Relaxed crystal structures

Mo3FeNi2C (Fd-3m), relaxed in r2SCAN:
{"group": "Fd-3m", "origin": 2, "cell": {"a": 11.076}, "sites": [["Mo", "48f", 0.4322, 0.125, 0.125], ["Fe", "16c", 0, 0, 0], ["Ni", "32e", 0.2062, 0.2062, 0.2062], ["C", "16d", 0.5, 0.5, 0.5]]}

Mo3Fe2GaN (Fd-3m), relaxed in r2SCAN:
{"group": "Fd-3m", "origin": 2, "cell": {"a": 11.188}, "sites": [["Mo", "48f", 0.4317, 0.125, 0.125], ["Ga", "16c", 0, 0, 0], ["Fe", "32e", 0.2072, 0.2072, 0.2072], ["N", "16d", 0.5, 0.5, 0.5]]}

Mo3Fe2CuN (Fd-3m), relaxed in r2SCAN:
{"group": "Fd-3m", "origin": 2, "cell": {"a": 11.151}, "sites": [["Mo", "48f", 0.4325, 0.125, 0.125], ["Cu", "16c", 0, 0, 0], ["Fe", "32e", 0.2069, 0.2069, 0.2069], ["N", "16d", 0.5, 0.5, 0.5]]}

Mo3Mn2GaN (Fd-3m), relaxed in revTPSS:
{"group": "Fd-3m", "origin": 2, "cell": {"a": 11.149}, "sites": [["Mo", "48f", 0.4313, 0.125, 0.125], ["Ga", "16c", 0, 0, 0], ["Mn", "32e", 0.2049, 0.2049, 0.2049], ["N", "16d", 0.5, 0.5, 0.5]]}

Mo3FeNi2N (Fd-3m), relaxed in r2SCAN:
{"group": "Fd-3m", "origin": 2, "cell": {"a": 11.041}, "sites": [["Mo", "48f", 0.4323, 0.125, 0.125], ["Fe", "16c", 0, 0, 0], ["Ni", "32e", 0.2062, 0.2062, 0.2062], ["N", "16d", 0.5, 0.5, 0.5]]}
